Relaxed surfaces of NbMoSe4 (P-6m2)

Miller indices refer to the conventional cell with roughly a = 3.4 Å, c = 13.4 Å. A slab's termination, or an adsorbate's site, needn't be the most stable one. Unless it was free, the lattice is the bulk crystal's, which may come from another functional.

A (0001) slab (1 Mo, 1 Nb and 4 Se atoms), relaxed in RPBE with the first 2 atoms held:
6
Lattice="3.3834 0 0 -1.6917 2.9301 0 0 0 24.4836" pbc="T T F"
Se 1.692 0.977 10.672
Se 0 1.953 13.683
Se 1.692 0.977 7.355
Mo 0 0 9.016
Nb 0 0 15.399
Se 0 1.953 17.132

A (0001) slab (1 Mo, 1 Nb and 4 Se atoms), relaxed in RPBE with the first 3 atoms held:
6
Lattice="3.3834 0 0 -1.6917 2.9301 0 0 0 24.4836" pbc="T T F"
Se 0 1.953 6.102
Nb 0 0 7.835
Se 0 1.953 9.551
Se 1.692 0.977 14.896
Mo 0 0 16.555
Se 1.692 0.977 18.214

A (0001) slab with H added as an adsorbate (1 H, 3 Mo, 3 Nb and 12 Se atoms), relaxed in RPBE with the first 12 atoms held:
19
Lattice="0 5.8603 0 -5.0752 2.9301 0 0 0 24.4836" pbc="T T F"
Se -1.692 0.977 6.105
Se -3.383 3.907 6.105
Se 0 3.907 6.105
Mo 0 0 7.766
Mo -1.692 2.93 7.766
Mo -3.383 5.86 7.766
Se -1.692 0.977 9.422
Se -3.383 3.907 9.422
Se 0 3.907 9.422
Se -3.383 1.953 12.433
Se 0 1.953 12.433
Se -1.692 4.884 12.433
Nb -1.701 2.922 14.136
Nb -3.374 5.854 14.136
Nb 0 0.004 14.166
Se -1.728 4.86 15.882
Se -3.345 7.788 15.885
Se 0 2.12 15.975
H -5.038 3.411 16.053

A (0001) slab with H added as an adsorbate (1 H, 3 Mo, 3 Nb and 12 Se atoms), relaxed in RPBE with the first 12 atoms held:
19
Lattice="0 5.8603 0 -5.0752 2.9301 0 0 0 24.4836" pbc="T T F"
Se -1.692 0.977 6.105
Se -3.383 3.907 6.105
Se 0 3.907 6.105
Mo 0 0 7.766
Mo -1.692 2.93 7.766
Mo -3.383 5.86 7.766
Se -1.692 0.977 9.422
Se -3.383 3.907 9.422
Se 0 3.907 9.422
Se -3.383 1.953 12.433
Se 0 1.953 12.433
Se -1.692 4.884 12.433
Nb -5.068 2.932 14.137
Nb -1.69 2.923 14.137
Nb -3.386 5.862 14.162
Se -0.078 1.907 15.936
Se -3.383 2.044 15.936
Se -1.663 4.867 15.874
H -3.869 6.141 16.013

A (0001) slab with H added as an adsorbate (1 H, 3 Mo, 3 Nb and 12 Se atoms), relaxed in RPBE with the first 12 atoms held:
19
Lattice="0 5.8603 0 -5.0752 2.9301 0 0 0 24.4836" pbc="T T F"
Se -1.692 0.977 6.105
Se -3.383 3.907 6.105
Se 0 3.907 6.105
Mo 0 0 7.766
Mo -1.692 2.93 7.766
Mo -3.383 5.86 7.766
Se -1.692 0.977 9.422
Se -3.383 3.907 9.422
Se 0 3.907 9.422
Se -3.383 1.953 12.433
Se 0 1.953 12.433
Se -1.692 4.884 12.433
Nb -1.692 2.878 14.141
Nb -5.03 2.956 14.141
Nb -3.429 5.887 14.141
Se -1.692 4.883 15.756
Se -3.384 1.954 15.896
Se -0.001 1.953 15.896
H -1.686 4.88 17.247

A (0001) slab with H added as an adsorbate (1 H, 3 Mo, 3 Nb and 12 Se atoms), relaxed in RPBE with the first 12 atoms held:
19
Lattice="0 5.8603 0 -5.0752 2.9301 0 0 0 24.4836" pbc="T T F"
Se -1.692 0.977 6.105
Se -3.383 3.907 6.105
Se 0 3.907 6.105
Mo 0 0 7.766
Mo -1.692 2.93 7.766
Mo -3.383 5.86 7.766
Se -1.692 0.977 9.422
Se -3.383 3.907 9.422
Se 0 3.907 9.422
Se -3.383 1.953 12.433
Se 0 1.953 12.433
Se -1.692 4.884 12.433
Nb -0.033 0.019 14.17
H -1.692 0.977 14.206
Nb -1.692 2.892 14.17
Nb -3.35 5.879 14.17
Se -3.415 1.971 15.918
Se -1.692 4.848 15.918
Se -5.044 4.902 15.918

A (0001) slab with OH added as an adsorbate (1 H, 3 Mo, 3 Nb, 1 O and 12 Se atoms), relaxed in RPBE with the first 12 atoms held:
20
Lattice="0 5.8603 0 -5.0752 2.9301 0 0 0 24.4836" pbc="T T F"
Se -1.692 0.977 6.105
Se -3.383 3.907 6.105
Se 0 3.907 6.105
Mo 0 0 7.766
Mo -1.692 2.93 7.766
Mo -3.383 5.86 7.766
Se -1.692 0.977 9.422
Se -3.383 3.907 9.422
Se 0 3.907 9.422
Se -3.383 1.953 12.433
Se 0 1.953 12.433
Se -1.692 4.884 12.433
Nb -1.741 2.958 14.148
Nb -3.332 5.888 14.148
Nb 0 5.802 14.154
Se -5.068 4.881 15.716
Se -3.382 1.953 15.911
Se -1.691 4.88 15.909
O -5.054 4.827 17.575
H -4.584 5.645 17.836

A (0001) slab with OH added as an adsorbate (1 H, 3 Mo, 3 Nb, 1 O and 12 Se atoms), relaxed in RPBE with the first 12 atoms held:
20
Lattice="0 5.8603 0 -5.0752 2.9301 0 0 0 24.4836" pbc="T T F"
Se -1.692 0.977 6.105
Se -3.383 3.907 6.105
Se 0 3.907 6.105
Mo 0 0 7.766
Mo -1.692 2.93 7.766
Mo -3.383 5.86 7.766
Se -1.692 0.977 9.422
Se -3.383 3.907 9.422
Se 0 3.907 9.422
Se -3.383 1.953 12.433
Se 0 1.953 12.433
Se -1.692 4.884 12.433
Nb -4.936 2.85 14.242
Nb -1.692 3.091 14.242
Nb -3.522 5.78 14.242
O -1.692 0.977 14.4
H -1.691 6.836 15.398
Se -3.508 2.026 16.131
Se -1.692 4.74 16.132
Se -4.951 4.955 16.131

A (0001) slab with N added as an adsorbate (3 Mo, 1 N, 3 Nb and 12 Se atoms), relaxed in RPBE with the first 12 atoms held:
19
Lattice="0 5.8603 0 -5.0752 2.9301 0 0 0 24.4836" pbc="T T F"
Se -1.692 0.977 6.105
Se -3.383 3.907 6.105
Se 0 3.907 6.105
Mo 0 0 7.766
Mo -1.692 2.93 7.766
Mo -3.383 5.86 7.766
Se -1.692 0.977 9.422
Se -3.383 3.907 9.422
Se 0 3.907 9.422
Se -3.383 1.953 12.433
Se 0 1.953 12.433
Se -1.692 4.884 12.433
Nb 0 0 14.13
Nb -1.692 2.93 14.164
Nb -3.383 5.86 14.164
Se -3.297 1.903 15.991
Se 0 2.053 15.991
Se -1.778 4.834 15.991
N 0 0 16.263

A (0001) slab with N added as an adsorbate (3 Mo, 1 N, 3 Nb and 12 Se atoms), relaxed in RPBE with the first 12 atoms held:
19
Lattice="0 5.8603 0 -5.0752 2.9301 0 0 0 24.4836" pbc="T T F"
Se -1.692 0.977 6.105
Se -3.383 3.907 6.105
Se 0 3.907 6.105
Mo 0 0 7.766
Mo -1.692 2.93 7.766
Mo -3.383 5.86 7.766
Se -1.692 0.977 9.422
Se -3.383 3.907 9.422
Se 0 3.907 9.422
Se -3.383 1.953 12.433
Se 0 1.953 12.433
Se -1.692 4.884 12.433
Nb -4.987 2.879 14.237
Nb -1.692 3.032 14.237
Nb -3.472 5.809 14.237
N -1.692 0.977 14.287
Se -3.435 1.983 16.047
Se -1.692 4.824 16.047
Se -5.024 4.913 16.047

A (0001) slab with H added as an adsorbate (1 H, 4 Mo, 4 Nb and 16 Se atoms), relaxed in RPBE with the first 12 atoms held:
25
Lattice="6.7669 0 0 -3.3834 5.8603 0 0 0 24.4836" pbc="T T F"
Se 1.692 0.977 6.105
Se 5.075 0.977 6.105
Se 0 3.907 6.105
Se 3.383 3.907 6.105
Mo 0 0 7.766
Mo 3.383 0 7.766
Mo -1.692 2.93 7.766
Mo 1.692 2.93 7.766
Se 1.692 0.977 9.422
Se 5.075 0.977 9.422
Se 0 3.907 9.422
Se 3.383 3.907 9.422
Se -0.054 1.922 14.701
Se 3.311 1.923 14.7
Se 1.629 4.836 14.7
Se -1.755 4.847 14.888
Nb 1.628 2.893 16.441
Nb 3.447 0.037 16.455
Nb 6.577 0.036 16.457
Nb 5.012 2.748 16.457
Se -1.755 4.847 17.983
Se -0.051 1.924 18.216
Se 3.307 1.924 18.214
Se 1.628 4.832 18.214
H -1.751 4.849 19.475

A (0001) slab with H added as an adsorbate (1 H, 4 Mo, 4 Nb and 16 Se atoms), relaxed in RPBE with the first 12 atoms held:
25
Lattice="6.7669 0 0 -3.3834 5.8603 0 0 0 24.4836" pbc="T T F"
Se 1.692 0.977 6.105
Se 5.075 0.977 6.105
Se 0 3.907 6.105
Se 3.383 3.907 6.105
Mo 0 0 7.766
Mo 3.383 0 7.766
Mo -1.692 2.93 7.766
Mo 1.692 2.93 7.766
Se 1.692 0.977 9.422
Se 5.075 0.977 9.422
Se 0 3.907 9.422
Se 3.383 3.907 9.422
Se 0 1.947 14.746
Se -1.698 4.887 14.746
Se 1.698 4.887 14.746
Se 3.383 1.953 14.783
Nb 0 0 16.508
Nb -1.675 2.94 16.471
Nb 1.675 2.94 16.471
Nb 0 5.842 16.471
Se 0 2.025 18.236
Se 3.383 1.953 18.173
Se -1.63 4.848 18.236
Se 1.63 4.848 18.236
H 0 0 18.34

A (0001) slab with H added as an adsorbate (1 H, 4 Mo, 4 Nb and 16 Se atoms), relaxed in RPBE with the first 12 atoms held:
25
Lattice="6.7669 0 0 -3.3834 5.8603 0 0 0 24.4836" pbc="T T F"
Se 1.692 0.977 6.105
Se 5.075 0.977 6.105
Se 0 3.907 6.105
Se 3.383 3.907 6.105
Mo 0 0 7.766
Mo 3.383 0 7.766
Mo -1.692 2.93 7.766
Mo 1.692 2.93 7.766
Se 1.692 0.977 9.422
Se 5.075 0.977 9.422
Se 0 3.907 9.422
Se 3.383 3.907 9.422
Se 0.205 2.144 14.687
Se 3.609 2.145 14.69
Se -1.476 5.067 14.66
Se 1.908 5.075 14.71
Nb 0.236 0.178 16.402
Nb 3.58 0.175 16.402
Nb 1.904 3.095 16.398
Nb -1.474 3.158 16.437
Se 0.246 2.121 18.143
Se 3.567 2.12 18.14
Se 1.908 5.068 18.103
Se -1.476 5.227 18.24
H -1.486 3.54 18.3

A (0001) slab with H added as an adsorbate (1 H, 4 Mo, 4 Nb and 16 Se atoms), relaxed in RPBE with the first 12 atoms held:
25
Lattice="6.7669 0 0 -3.3834 5.8603 0 0 0 24.4836" pbc="T T F"
Se 1.692 0.977 6.105
Se 5.075 0.977 6.105
Se 0 3.907 6.105
Se 3.383 3.907 6.105
Mo 0 0 7.766
Mo 3.383 0 7.766
Mo -1.692 2.93 7.766
Mo 1.692 2.93 7.766
Se 1.692 0.977 9.422
Se 5.075 0.977 9.422
Se 0 3.907 9.422
Se 3.383 3.907 9.422
Se -0.025 1.968 14.709
Se 3.408 1.968 14.709
Se -1.692 4.855 14.709
Se 1.692 4.884 14.776
Nb 0.048 0.027 16.461
Nb 3.336 0.027 16.461
H 1.692 0.977 16.462
Nb -1.692 2.93 16.462
Nb 1.692 2.875 16.461
Se 1.692 4.884 18.147
Se -0.025 1.968 18.215
Se 3.408 1.968 18.215
Se -1.692 4.855 18.215

A (0001) slab with N added as an adsorbate (4 Mo, 1 N, 4 Nb and 16 Se atoms), relaxed in RPBE with the first 12 atoms held:
25
Lattice="6.7669 0 0 -3.3834 5.8603 0 0 0 24.4836" pbc="T T F"
Se 1.692 0.977 6.105
Se 5.075 0.977 6.105
Se 0 3.907 6.105
Se 3.383 3.907 6.105
Mo 0 0 7.766
Mo 3.383 0 7.766
Mo -1.692 2.93 7.766
Mo 1.692 2.93 7.766
Se 1.692 0.977 9.422
Se 5.075 0.977 9.422
Se 0 3.907 9.422
Se 3.383 3.907 9.422
Se 3.383 1.953 14.631
Se 0 1.957 14.665
Se -1.689 4.882 14.665
Se 1.689 4.882 14.665
Nb 0 0 16.356
Nb 3.383 0.048 16.385
Nb 1.733 2.906 16.385
Nb 5.034 2.906 16.385
Se 3.383 1.953 18.149
Se 0 2.051 18.186
Se -1.607 4.835 18.186
Se 1.607 4.835 18.186
N 0 0 18.478

A (0001) slab with N added as an adsorbate (4 Mo, 1 N, 4 Nb and 16 Se atoms), relaxed in RPBE with the first 12 atoms held:
25
Lattice="6.7669 0 0 -3.3834 5.8603 0 0 0 24.4836" pbc="T T F"
Se 1.692 0.977 6.105
Se 5.075 0.977 6.105
Se 0 3.907 6.105
Se 3.383 3.907 6.105
Mo 0 0 7.766
Mo 3.383 0 7.766
Mo -1.692 2.93 7.766
Mo 1.692 2.93 7.766
Se 1.692 0.977 9.422
Se 5.075 0.977 9.422
Se 0 3.907 9.422
Se 3.383 3.907 9.422
Se 0 1.891 14.889
Se 3.383 1.953 14.866
Se -1.746 4.915 14.889
Se 1.746 4.915 14.889
Nb 0 0 16.67
Nb 3.383 0.08 16.669
Nb 1.761 2.89 16.669
Nb 5.006 2.89 16.669
N 0 3.907 16.665
Se 0 1.893 18.451
Se 3.383 1.953 18.473
Se -1.744 4.914 18.451
Se 1.744 4.914 18.451

A (0001) slab with H added as an adsorbate (1 H, 3 Mo, 3 Nb and 12 Se atoms), relaxed in r2SCAN with the first 9 atoms held:
19
Lattice="0 5.8603 0 -5.0752 2.9301 0 0 0 24.4469" pbc="T T F"
Se -1.692 0.977 6.124
Se -3.383 3.907 6.124
Se 0 3.907 6.124
Mo 0 0 7.758
Mo -1.692 2.93 7.758
Mo -3.383 5.86 7.758
Se -1.692 0.977 9.388
Se -3.383 3.907 9.388
Se 0 3.907 9.388
Se -1.679 4.869 12.741
Se -3.397 7.799 12.741
Se 0 1.935 12.752
Nb -1.709 2.902 14.419
Nb -3.366 5.833 14.419
Nb 0 5.853 14.447
Se -1.724 4.844 16.136
Se -3.351 7.774 16.136
Se 0 2.098 16.226
H 0 0.485 16.32

A (0001) slab with H added as an adsorbate (1 H, 3 Mo, 3 Nb and 12 Se atoms), relaxed in r2SCAN with the first 9 atoms held:
19
Lattice="0 5.8603 0 -5.0752 2.9301 0 0 0 24.4469" pbc="T T F"
Se -1.692 0.977 6.124
Se -3.383 3.907 6.124
Se 0 3.907 6.124
Mo 0 0 7.758
Mo -1.692 2.93 7.758
Mo -3.383 5.86 7.758
Se -1.692 0.977 9.388
Se -3.383 3.907 9.388
Se 0 3.907 9.388
Se 0 1.95 12.734
Se -3.388 1.959 12.729
Se -1.687 4.889 12.729
Nb -1.695 2.94 14.408
Nb -3.38 5.87 14.408
Nb 0 5.854 14.429
Se 0 1.982 16.11
Se -3.315 1.915 16.172
Se -1.76 4.845 16.172
H 0 5.319 16.268

A (0001) slab with H added as an adsorbate (1 H, 3 Mo, 3 Nb and 12 Se atoms), relaxed in r2SCAN with the first 9 atoms held:
19
Lattice="0 5.8603 0 -5.0752 2.9301 0 0 0 24.4469" pbc="T T F"
Se -1.692 0.977 6.124
Se -3.383 3.907 6.124
Se 0 3.907 6.124
Mo 0 0 7.758
Mo -1.692 2.93 7.758
Mo -3.383 5.86 7.758
Se -1.692 0.977 9.388
Se -3.383 3.907 9.388
Se 0 3.907 9.388
Se -3.383 1.953 12.696
Se -1.692 4.884 12.696
Se 0 1.953 12.799
Nb -1.756 2.967 14.402
Nb 0 5.787 14.402
Nb -3.32 5.897 14.402
Se 0 1.953 15.984
Se -3.383 1.953 16.132
Se -1.692 4.884 16.132
H 0 1.953 17.455

A (0001) slab with H added as an adsorbate (1 H, 3 Mo, 3 Nb and 12 Se atoms), relaxed in r2SCAN with the first 9 atoms held:
19
Lattice="0 5.8603 0 -5.0752 2.9301 0 0 0 24.4469" pbc="T T F"
Se -1.692 0.977 6.124
Se -3.383 3.907 6.124
Se 0 3.907 6.124
Mo 0 0 7.758
Mo -1.692 2.93 7.758
Mo -3.383 5.86 7.758
Se -1.692 0.977 9.388
Se -3.383 3.907 9.388
Se 0 3.907 9.388
Se -3.424 1.977 12.802
Se -1.692 4.836 12.802
Se -5.034 4.907 12.802
Nb -0.047 0.027 14.509
H -1.692 0.977 14.514
Nb -1.692 2.876 14.509
Nb -3.337 5.887 14.509
Se -3.424 1.977 16.223
Se -1.692 4.837 16.223
Se -5.035 4.907 16.223

A (0001) slab with N added as an adsorbate (3 Mo, 1 N, 3 Nb and 12 Se atoms), relaxed in r2SCAN with the first 9 atoms held:
19
Lattice="0 5.8603 0 -5.0752 2.9301 0 0 0 24.4469" pbc="T T F"
Se -1.692 0.977 6.124
Se -3.383 3.907 6.124
Se 0 3.907 6.124
Mo 0 0 7.758
Mo -1.692 2.93 7.758
Mo -3.383 5.86 7.758
Se -1.692 0.977 9.388
Se -3.383 3.907 9.388
Se 0 3.907 9.388
Se -1.709 4.913 12.949
Se -3.418 7.814 12.949
Se -0.001 1.954 12.95
Nb -1.709 2.94 14.594
Nb -0.017 0.01 14.661
Nb -3.4 5.87 14.661
Se -5.022 4.853 16.455
Se -1.709 4.975 16.454
Se -3.471 7.783 16.454
N -1.708 2.939 16.699

A (0001) slab with N added as an adsorbate (3 Mo, 1 N, 3 Nb and 12 Se atoms), relaxed in r2SCAN with the first 9 atoms held:
19
Lattice="0 5.8603 0 -5.0752 2.9301 0 0 0 24.4469" pbc="T T F"
Se -1.692 0.977 6.124
Se -3.383 3.907 6.124
Se 0 3.907 6.124
Mo 0 0 7.758
Mo -1.692 2.93 7.758
Mo -3.383 5.86 7.758
Se -1.692 0.977 9.388
Se -3.383 3.907 9.388
Se 0 3.907 9.388
Se -3.441 1.987 12.965
Se -1.692 4.817 12.965
Se -5.018 4.917 12.965
N -1.692 0.977 14.741
Nb -5.004 2.889 14.745
Nb -1.692 3.013 14.745
Nb -3.455 5.819 14.745
Se -3.44 1.986 16.525
Se -1.692 4.818 16.525
Se -5.018 4.916 16.525

A (0001) slab with C added as an adsorbate (1 C, 3 Mo, 3 Nb and 12 Se atoms), relaxed in RPBE with the first 12 atoms held:
19
Lattice="0 5.8603 0 -5.0752 2.9301 0 0 0 24.4836" pbc="T T F"
Se -1.692 0.977 6.105
Se -3.383 3.907 6.105
Se 0 3.907 6.105
Mo 0 0 7.766
Mo -1.692 2.93 7.766
Mo -3.383 5.86 7.766
Se -1.692 0.977 9.422
Se -3.383 3.907 9.422
Se 0 3.907 9.422
Se -3.383 1.953 12.433
Se 0 1.953 12.433
Se -1.692 4.884 12.433
Nb -1.692 2.93 14.089
Nb 0 0 14.174
Nb -3.383 5.86 14.174
Se -5.065 4.878 16.036
Se -1.692 4.895 16.036
Se -3.394 7.808 16.036
C -1.692 2.93 16.234

A (0001) slab with C added as an adsorbate (1 C, 3 Mo, 3 Nb and 12 Se atoms), relaxed in RPBE with the first 12 atoms held:
19
Lattice="0 5.8603 0 -5.0752 2.9301 0 0 0 24.4836" pbc="T T F"
Se -1.692 0.977 6.105
Se -3.383 3.907 6.105
Se 0 3.907 6.105
Mo 0 0 7.766
Mo -1.692 2.93 7.766
Mo -3.383 5.86 7.766
Se -1.692 0.977 9.422
Se -3.383 3.907 9.422
Se 0 3.907 9.422
Se -3.383 1.953 12.433
Se 0 1.953 12.433
Se -1.692 4.884 12.433
Nb -4.944 2.855 14.233
Nb -1.692 3.081 14.233
Nb -3.514 5.785 14.233
C -1.692 0.977 14.286
Se -3.401 1.963 16.04
Se -5.058 4.894 16.04
Se -1.692 4.864 16.04

A (0001) slab with O added as an adsorbate (3 Mo, 3 Nb, 1 O and 12 Se atoms), relaxed in RPBE with the first 9 atoms held:
19
Lattice="0 5.8603 0 -5.0752 2.9301 0 0 0 24.4836" pbc="T T F"
Se -3.383 1.953 6.102
Se 0 1.953 6.102
Se -1.692 4.884 6.102
Nb 0 0 7.835
Nb -1.692 2.93 7.835
Nb -3.383 5.86 7.835
Se -3.383 1.953 9.551
Se 0 1.953 9.551
Se -1.692 4.884 9.551
Se -3.36 3.893 14.871
Se -5.052 6.824 14.871
Se -1.668 0.963 15.015
Mo -4.953 2.859 16.573
Mo -1.668 3.031 16.573
Mo -3.459 5.79 16.573
Se -1.668 0.963 18.081
Se -3.36 3.893 18.283
Se -5.052 6.823 18.283
O -1.669 0.964 19.745

A (0001) slab with O added as an adsorbate (3 Mo, 3 Nb, 1 O and 12 Se atoms), relaxed in RPBE with the first 12 atoms held:
19
Lattice="0 5.8603 0 -5.0752 2.9301 0 0 0 24.4836" pbc="T T F"
Se -1.692 0.977 6.105
Se -3.383 3.907 6.105
Se 0 3.907 6.105
Mo 0 0 7.766
Mo -1.692 2.93 7.766
Mo -3.383 5.86 7.766
Se -1.692 0.977 9.422
Se -3.383 3.907 9.422
Se 0 3.907 9.422
Se -3.383 1.953 12.433
Se 0 1.953 12.433
Se -1.692 4.884 12.433
Nb -1.741 2.958 14.149
Nb 0 5.806 14.149
Nb -3.335 5.888 14.149
Se 0 1.956 15.78
Se -3.383 1.953 15.915
Se -1.692 4.884 15.915
O 0 1.95 17.451

A (0001) slab with O added as an adsorbate (3 Mo, 3 Nb, 1 O and 12 Se atoms), relaxed in RPBE with the first 12 atoms held:
19
Lattice="0 5.8603 0 -5.0752 2.9301 0 0 0 24.4836" pbc="T T F"
Se -1.692 0.977 6.105
Se -3.383 3.907 6.105
Se 0 3.907 6.105
Mo 0 0 7.766
Mo -1.692 2.93 7.766
Mo -3.383 5.86 7.766
Se -1.692 0.977 9.422
Se -3.383 3.907 9.422
Se 0 3.907 9.422
Se -3.383 1.953 12.433
Se 0 1.953 12.433
Se -1.692 4.884 12.433
Nb -5.004 2.889 14.246
Nb -1.692 3.013 14.246
Nb -3.455 5.819 14.246
O -1.692 0.977 14.39
Se -3.516 2.03 16.084
Se -1.692 4.73 16.084
Se -4.942 4.96 16.084

A (0001) slab with S added as an adsorbate (4 Mo, 4 Nb, 1 S and 16 Se atoms), relaxed in RPBE with the first 12 atoms held:
25
Lattice="6.7669 0 0 -3.3834 5.8603 0 0 0 24.4836" pbc="T T F"
Se 1.692 0.977 6.105
Se 5.075 0.977 6.105
Se 0 3.907 6.105
Se 3.383 3.907 6.105
Mo 0 0 7.766
Mo 3.383 0 7.766
Mo -1.692 2.93 7.766
Mo 1.692 2.93 7.766
Se 1.692 0.977 9.422
Se 5.075 0.977 9.422
Se 0 3.907 9.422
Se 3.383 3.907 9.422
Se 3.427 1.809 14.626
Se -1.637 4.759 14.626
Se 1.724 4.759 14.626
Se 0.043 1.822 14.819
Nb 1.847 2.864 16.378
Nb 5.006 2.864 16.379
Nb 3.426 5.599 16.38
Nb 0.043 5.729 16.384
Se 0.044 1.823 17.973
Se 3.427 1.814 18.136
Se -1.641 4.756 18.137
Se 1.728 4.756 18.137
S 0.049 1.83 20.094

A (0001) slab with S added as an adsorbate (4 Mo, 4 Nb, 1 S and 16 Se atoms), relaxed in RPBE with the first 12 atoms held:
25
Lattice="6.7669 0 0 -3.3834 5.8603 0 0 0 24.4836" pbc="T T F"
Se 0 1.953 6.102
Se 3.383 1.953 6.102
Se -1.692 4.884 6.102
Se 1.692 4.884 6.102
Nb 0 0 7.835
Nb 3.383 0 7.835
Nb -1.692 2.93 7.835
Nb 1.692 2.93 7.835
Se 0 1.953 9.551
Se 3.383 1.953 9.551
Se -1.692 4.884 9.551
Se 1.692 4.884 9.551
Se 1.698 1.106 14.814
Se 5.069 1.106 14.814
Se 0 4.047 14.814
Se 3.383 4.04 14.868
Mo 3.383 0.133 16.493
Mo 0 0.175 16.482
Mo -1.655 3.042 16.482
Mo 1.655 3.042 16.482
Se 3.383 4.04 18.085
Se 1.687 1.112 18.157
Se 5.08 1.112 18.157
Se 0 4.034 18.158
S 3.383 4.043 20.19

A (0001) slab with Cl added as an adsorbate (1 Cl, 4 Mo, 4 Nb and 16 Se atoms), relaxed in RPBE with the first 12 atoms held:
25
Lattice="6.7669 0 0 -3.3834 5.8603 0 0 0 24.4836" pbc="T T F"
Se 1.692 0.977 6.105
Se 5.075 0.977 6.105
Se 0 3.907 6.105
Se 3.383 3.907 6.105
Mo 0 0 7.766
Mo 3.383 0 7.766
Mo -1.692 2.93 7.766
Mo 1.692 2.93 7.766
Se 1.692 0.977 9.422
Se 5.075 0.977 9.422
Se 0 3.907 9.422
Se 3.383 3.907 9.422
Se 0 1.953 14.625
Se -1.692 4.884 14.625
Se 1.692 4.884 14.625
Se 3.383 1.953 14.675
Nb 0 0 16.377
Nb -1.674 2.94 16.386
Nb 1.674 2.94 16.386
Nb 0 5.84 16.386
Se 0 1.979 18.101
Se 3.383 1.953 18.094
Se -1.669 4.871 18.101
Se 1.669 4.871 18.101
Cl 0 3.907 20.448

A (0001) slab with Cl added as an adsorbate (1 Cl, 4 Mo, 4 Nb and 16 Se atoms), relaxed in RPBE with the first 12 atoms held:
25
Lattice="6.7669 0 0 -3.3834 5.8603 0 0 0 24.4836" pbc="T T F"
Se 1.692 0.977 6.105
Se 5.075 0.977 6.105
Se 0 3.907 6.105
Se 3.383 3.907 6.105
Mo 0 0 7.766
Mo 3.383 0 7.766
Mo -1.692 2.93 7.766
Mo 1.692 2.93 7.766
Se 1.692 0.977 9.422
Se 5.075 0.977 9.422
Se 0 3.907 9.422
Se 3.383 3.907 9.422
Se -0.032 1.942 14.638
Se -1.718 4.862 14.638
Se 3.348 1.933 14.658
Se 1.661 4.866 14.691
Nb 1.65 2.897 16.413
Nb 5.051 2.916 16.399
Nb -0.05 5.841 16.413
Nb 3.372 5.854 16.386
Se 0.003 1.919 18.116
Se 3.362 1.941 18.118
Se -1.72 4.904 18.116
Se 1.677 4.875 18.113
Cl 1.205 0.696 20.458

A (0001) slab with Cl added as an adsorbate (1 Cl, 4 Mo, 4 Nb and 16 Se atoms), relaxed in RPBE with the first 12 atoms held:
25
Lattice="6.7669 0 0 -3.3834 5.8603 0 0 0 24.4836" pbc="T T F"
Se 0 1.953 6.102
Se 3.383 1.953 6.102
Se -1.692 4.884 6.102
Se 1.692 4.884 6.102
Nb 0 0 7.835
Nb 3.383 0 7.835
Nb -1.692 2.93 7.835
Nb 1.692 2.93 7.835
Se 0 1.953 9.551
Se 3.383 1.953 9.551
Se -1.692 4.884 9.551
Se 1.692 4.884 9.551
Se 1.678 0.985 14.859
Se 5.062 0.986 14.87
Se -0.015 3.914 14.87
Se 3.37 3.915 14.87
Mo 3.37 0.008 16.532
Mo 6.753 0.008 16.532
Mo 1.678 2.939 16.532
Mo 5.061 2.938 16.532
Se 1.678 0.985 18.139
Se 5.061 0.985 18.196
Se -0.014 3.915 18.196
Se 3.369 3.915 18.196
Cl 1.701 0.971 20.627

A (0001) slab with Cl added as an adsorbate (1 Cl, 4 Mo, 4 Nb and 16 Se atoms), relaxed in RPBE with the first 12 atoms held:
25
Lattice="6.7669 0 0 -3.3834 5.8603 0 0 0 24.4836" pbc="T T F"
Se 1.692 0.977 6.105
Se 5.075 0.977 6.105
Se 0 3.907 6.105
Se 3.383 3.907 6.105
Mo 0 0 7.766
Mo 3.383 0 7.766
Mo -1.692 2.93 7.766
Mo 1.692 2.93 7.766
Se 1.692 0.977 9.422
Se 5.075 0.977 9.422
Se 0 3.907 9.422
Se 3.383 3.907 9.422
Se 3.383 1.952 14.572
Se -1.682 4.899 14.572
Se 1.682 4.899 14.572
Se 0 1.964 14.783
Nb 3.383 0.01 16.322
Nb 1.828 3.019 16.339
Nb 4.939 3.019 16.339
Nb 3.383 5.713 16.34
Se 0 1.964 17.811
Se 3.383 1.947 18.094
Se -1.677 4.902 18.094
Se 1.677 4.902 18.094
Cl 0 1.964 20.06

A (0001) slab (4 Mo, 4 Nb and 16 Se atoms), relaxed in RPBE with the first 12 atoms held:
24
Lattice="6.7669 0 0 -3.3834 5.8603 0 0 0 24.4836" pbc="T T F"
Se 1.692 0.977 6.105
Se 5.075 0.977 6.105
Se 0 3.907 6.105
Se 3.383 3.907 6.105
Mo 0 0 7.766
Mo 3.383 0 7.766
Mo -1.692 2.93 7.766
Mo 1.692 2.93 7.766
Se 1.692 0.977 9.422
Se 5.075 0.977 9.422
Se 0 3.907 9.422
Se 3.383 3.907 9.422
Se 0 2.025 14.611
Se 3.383 2.014 14.604
Se -1.694 4.95 14.604
Se 1.694 4.95 14.604
Nb 0 0.065 16.33
Nb 3.383 0.06 16.329
Nb -1.702 3 16.33
Nb 1.702 3 16.33
Se 0 2.025 18.048
Se 3.383 2.014 18.056
Se -1.694 4.95 18.056
Se 1.694 4.95 18.056
